Relaxed structures from a DFT study of Ru(CH2C(CH)CH2) adsorbed on Ru(10-11)

They can include metastable forms and reference structures, such as a clean host or a free molecule. Learned potentials proposed many of the starting structures, and made any amorphous part.

A slab (C4H5Ru57), relaxed in rev-vdW-DF2 with the first 28 atoms held:
66
Lattice="9.7555 0 0 -4.8777 9.4871 0 0 0 22.5" pbc="T T F"
Ru 3.493 0 6
Ru 8.371 1.355 6
Ru 3.493 2.711 6
Ru -1.385 4.066 6
Ru 3.493 5.421 6
Ru -1.385 6.777 6
Ru 3.493 8.132 6
Ru 0.866 0 6.343
Ru 5.743 1.355 6.343
Ru 0.866 2.711 6.343
Ru 5.744 4.066 6.343
Ru 0.866 5.421 6.343
Ru 5.744 6.777 6.343
Ru 0.866 8.132 6.343
Ru 7.241 0 8.058
Ru 2.363 1.355 8.058
Ru 7.241 2.711 8.058
Ru 2.363 4.066 8.058
Ru -2.515 5.421 8.058
Ru 2.363 6.777 8.058
Ru -2.515 8.132 8.058
Ru 4.614 0 8.401
Ru -0.264 1.355 8.401
Ru 4.614 2.711 8.401
Ru -0.264 4.066 8.401
Ru 4.614 5.421 8.401
Ru -0.264 6.777 8.401
Ru 4.614 8.132 8.401
Ru 6.115 1.369 10.118
Ru 6.092 4.065 10.15
Ru 1.233 5.425 10.127
Ru 6.106 6.785 10.147
Ru 1.231 0.002 10.16
Ru 1.208 2.71 10.153
Ru 1.233 8.133 10.151
Ru 8.382 0.003 10.5
Ru 3.475 1.354 10.48
Ru -1.402 2.725 10.504
Ru 3.472 4.066 10.478
Ru -1.396 5.42 10.475
Ru 3.507 6.784 10.493
Ru -1.394 8.154 10.47
Ru 4.995 2.675 12.13
Ru 0.136 4.073 12.149
Ru 5.047 0.033 12.172
Ru 0.134 1.379 12.156
Ru 4.997 5.392 12.177
Ru 0.094 6.8 12.199
Ru 5.003 8.14 12.194
Ru 7.218 1.353 12.419
Ru 2.34 2.726 12.414
Ru 2.311 5.439 12.406
Ru 2.344 8.118 12.423
Ru 2.432 0.084 12.505
Ru 7.23 4.025 12.454
Ru -2.512 6.688 12.483
C 6.123 5.553 13.903
Ru -1.196 8.099 13.959
C 5.152 7.833 14.321
H 6.58 4.684 14.461
C -3.514 6.849 14.556
H 4.165 7.421 14.591
H -4.43 8.79 14.835
C -2.409 7.189 15.46
H -1.832 6.336 15.849
H -2.646 7.942 16.226

A slab (C4H5Ru57), relaxed in rev-vdW-DF2 with the first 28 atoms held:
66
Lattice="9.7555 0 0 -4.8777 9.4871 0 0 0 22.5" pbc="T T F"
Ru 3.493 0 6
Ru 8.371 1.355 6
Ru 3.493 2.711 6
Ru -1.385 4.066 6
Ru 3.493 5.421 6
Ru -1.385 6.777 6
Ru 3.493 8.132 6
Ru 0.866 0 6.343
Ru 5.743 1.355 6.343
Ru 0.866 2.711 6.343
Ru 5.744 4.066 6.343
Ru 0.866 5.421 6.343
Ru 5.744 6.777 6.343
Ru 0.866 8.132 6.343
Ru 7.241 0 8.058
Ru 2.363 1.355 8.058
Ru 7.241 2.711 8.058
Ru 2.363 4.066 8.058
Ru -2.515 5.421 8.058
Ru 2.363 6.777 8.058
Ru -2.515 8.132 8.058
Ru 4.614 0 8.401
Ru -0.264 1.355 8.401
Ru 4.614 2.711 8.401
Ru -0.264 4.066 8.401
Ru 4.614 5.421 8.401
Ru -0.264 6.777 8.401
Ru 4.614 8.132 8.401
Ru 1.23 0.007 10.135
Ru 6.123 1.367 10.142
Ru 1.218 2.709 10.139
Ru 1.232 5.429 10.128
Ru 6.089 4.075 10.155
Ru 6.104 6.789 10.152
Ru 1.23 8.134 10.165
Ru 8.348 0 10.481
Ru 3.495 1.357 10.498
Ru -1.402 2.746 10.452
Ru 3.477 4.053 10.498
Ru -1.402 5.437 10.48
Ru 3.475 6.767 10.468
Ru -1.395 8.147 10.49
Ru 0.117 1.361 12.132
Ru 0.118 4.068 12.135
Ru 4.968 5.427 12.146
Ru 5.016 8.139 12.134
Ru 4.986 2.734 12.18
Ru 0.096 6.788 12.207
Ru 5.045 0.032 12.264
Ru 2.304 2.723 12.416
Ru 7.222 4.098 12.414
Ru 2.311 5.421 12.416
Ru 2.345 0.057 12.484
Ru 7.274 1.409 12.459
Ru -2.559 6.656 12.483
Ru 2.426 8.116 12.516
C 5.849 1.171 13.912
Ru -1.176 8.185 13.925
H 5.259 2.012 14.357
C 2.068 8.499 14.59
C 0.908 9.415 14.672
H 3.004 8.992 14.895
H 1.918 7.56 15.14
C -0.201 9.113 15.558
H 4.032 0.466 15.852
H 0.003 8.39 16.359

A slab (C4H5Ru57), relaxed in rev-vdW-DF2 with the first 28 atoms held:
66
Lattice="9.7555 0 0 -4.8777 9.4871 0 0 0 22.5" pbc="T T F"
Ru 3.493 0 6
Ru 8.371 1.355 6
Ru 3.493 2.711 6
Ru -1.385 4.066 6
Ru 3.493 5.421 6
Ru -1.385 6.777 6
Ru 3.493 8.132 6
Ru 0.866 0 6.343
Ru 5.743 1.355 6.343
Ru 0.866 2.711 6.343
Ru 5.744 4.066 6.343
Ru 0.866 5.421 6.343
Ru 5.744 6.777 6.343
Ru 0.866 8.132 6.343
Ru 7.241 0 8.058
Ru 2.363 1.355 8.058
Ru 7.241 2.711 8.058
Ru 2.363 4.066 8.058
Ru -2.515 5.421 8.058
Ru 2.363 6.777 8.058
Ru -2.515 8.132 8.058
Ru 4.614 0 8.401
Ru -0.264 1.355 8.401
Ru 4.614 2.711 8.401
Ru -0.264 4.066 8.401
Ru 4.614 5.421 8.401
Ru -0.264 6.777 8.401
Ru 4.614 8.132 8.401
Ru 6.118 1.376 10.109
Ru 6.094 4.082 10.148
Ru 1.229 5.424 10.128
Ru 1.231 8.138 10.144
Ru 1.233 0.006 10.169
Ru 1.205 2.703 10.158
Ru 6.112 6.774 10.167
Ru 8.364 0.012 10.493
Ru 3.487 1.378 10.461
Ru 8.362 2.705 10.504
Ru 3.457 4.064 10.493
Ru -1.397 5.401 10.453
Ru 3.472 6.78 10.485
Ru -1.399 8.122 10.499
Ru 4.988 0.123 12.148
Ru 5.021 2.726 12.126
Ru 0.113 4.075 12.132
Ru 5.003 5.406 12.137
Ru 4.975 8.092 12.138
Ru 0.139 1.35 12.216
Ru 0.067 6.659 12.178
Ru 7.208 1.383 12.414
Ru 2.363 2.767 12.412
Ru 7.208 4.083 12.427
Ru 2.342 5.426 12.417
Ru 2.41 0.065 12.526
Ru 2.26 8.135 12.463
Ru -2.527 6.776 12.591
C -3.91 7.707 13.941
Ru -0.512 8.207 13.934
H 0.102 0.818 14.207
C 1.233 0.725 14.272
C -3.198 8.852 14.533
H 5.454 6.955 14.648
H 1.671 1.523 14.883
C -2.023 8.562 15.355
H -2.086 7.615 15.917
H -1.649 9.402 15.966

A slab (C4H5Ru57), relaxed in rev-vdW-DF2 with the first 28 atoms held:
66
Lattice="9.7555 0 0 -4.8777 9.4871 0 0 0 22.5" pbc="T T F"
Ru 3.493 0 6
Ru 8.371 1.355 6
Ru 3.493 2.711 6
Ru -1.385 4.066 6
Ru 3.493 5.421 6
Ru -1.385 6.777 6
Ru 3.493 8.132 6
Ru 0.866 0 6.343
Ru 5.743 1.355 6.343
Ru 0.866 2.711 6.343
Ru 5.744 4.066 6.343
Ru 0.866 5.421 6.343
Ru 5.744 6.777 6.343
Ru 0.866 8.132 6.343
Ru 7.241 0 8.058
Ru 2.363 1.355 8.058
Ru 7.241 2.711 8.058
Ru 2.363 4.066 8.058
Ru -2.515 5.421 8.058
Ru 2.363 6.777 8.058
Ru -2.515 8.132 8.058
Ru 4.614 0 8.401
Ru -0.264 1.355 8.401
Ru 4.614 2.711 8.401
Ru -0.264 4.066 8.401
Ru 4.614 5.421 8.401
Ru -0.264 6.777 8.401
Ru 4.614 8.132 8.401
Ru 6.108 4.082 10.114
Ru 1.229 5.411 10.127
Ru 1.23 8.131 10.127
Ru 1.229 0.003 10.159
Ru 6.105 1.361 10.152
Ru 1.22 2.714 10.155
Ru 6.099 6.789 10.15
Ru 3.462 1.367 10.479
Ru 8.344 2.72 10.483
Ru 3.484 4.068 10.482
Ru -1.398 5.443 10.491
Ru 3.463 6.777 10.487
Ru -1.397 8.139 10.489
Ru 3.471 9.483 10.501
Ru 0.154 1.354 12.145
Ru 0.107 4.073 12.139
Ru 5.006 5.415 12.133
Ru 4.986 8.137 12.141
Ru 5.016 2.745 12.192
Ru 0.143 6.79 12.157
Ru 0.123 9.469 12.202
Ru 7.257 1.405 12.439
Ru 7.228 4.089 12.422
Ru 2.358 5.374 12.41
Ru 2.336 2.776 12.506
Ru -2.531 6.763 12.452
Ru 2.384 8.15 12.471
Ru -2.512 9.453 12.573
C 0.448 8 13.78
Ru 3.956 1.481 13.956
H -2.045 6.979 14.325
C -2.026 8.132 14.264
H 1.419 7.99 14.377
C -0.648 8.616 14.538
H -2.765 8.468 15.006
C 4.436 0.131 15.55
H 5.461 0.301 15.899
H 3.662 0.234 16.322

A slab (C4H5Ru57), relaxed in rev-vdW-DF2 with the first 28 atoms held:
66
Lattice="9.7555 0 0 -4.8777 9.4871 0 0 0 22.5" pbc="T T F"
Ru 3.493 0 6
Ru 8.371 1.355 6
Ru 3.493 2.711 6
Ru -1.385 4.066 6
Ru 3.493 5.421 6
Ru -1.385 6.777 6
Ru 3.493 8.132 6
Ru 0.866 0 6.343
Ru 5.743 1.355 6.343
Ru 0.866 2.711 6.343
Ru 5.744 4.066 6.343
Ru 0.866 5.421 6.343
Ru 5.744 6.777 6.343
Ru 0.866 8.132 6.343
Ru 7.241 0 8.058
Ru 2.363 1.355 8.058
Ru 7.241 2.711 8.058
Ru 2.363 4.066 8.058
Ru -2.515 5.421 8.058
Ru 2.363 6.777 8.058
Ru -2.515 8.132 8.058
Ru 4.614 0 8.401
Ru -0.264 1.355 8.401
Ru 4.614 2.711 8.401
Ru -0.264 4.066 8.401
Ru 4.614 5.421 8.401
Ru -0.264 6.777 8.401
Ru 4.614 8.132 8.401
Ru 1.229 0.007 10.146
Ru 1.237 2.719 10.132
Ru 1.21 5.422 10.149
Ru 6.088 6.786 10.15
Ru 1.219 8.139 10.144
Ru 6.107 1.361 10.16
Ru 6.109 4.069 10.154
Ru 8.357 0.003 10.475
Ru 3.49 1.353 10.493
Ru -1.383 2.729 10.464
Ru 3.494 4.063 10.476
Ru -1.418 5.423 10.495
Ru 3.462 6.789 10.49
Ru -1.396 8.139 10.475
Ru 0.174 1.365 12.137
Ru 0.11 4.071 12.143
Ru 4.987 5.449 12.135
Ru 0.125 6.772 12.145
Ru 4.997 8.139 12.145
Ru 5.016 2.786 12.22
Ru 5.012 0.011 12.264
Ru 7.319 1.285 12.44
Ru 2.321 5.428 12.416
Ru -2.545 6.768 12.422
Ru 2.36 8.091 12.432
Ru 2.329 2.83 12.479
Ru 7.24 4.082 12.465
Ru -2.533 9.344 12.462
C 6.167 0.608 14.002
Ru 3.539 1.383 13.95
C 5.816 3.121 14.216
H 6.931 3.355 14.355
H 1.514 9.221 14.647
C 5.529 1.734 14.723
H 5.256 3.895 14.759
C 4.638 1.531 15.819
H 4.615 0.55 16.306
H 4.343 2.376 16.448
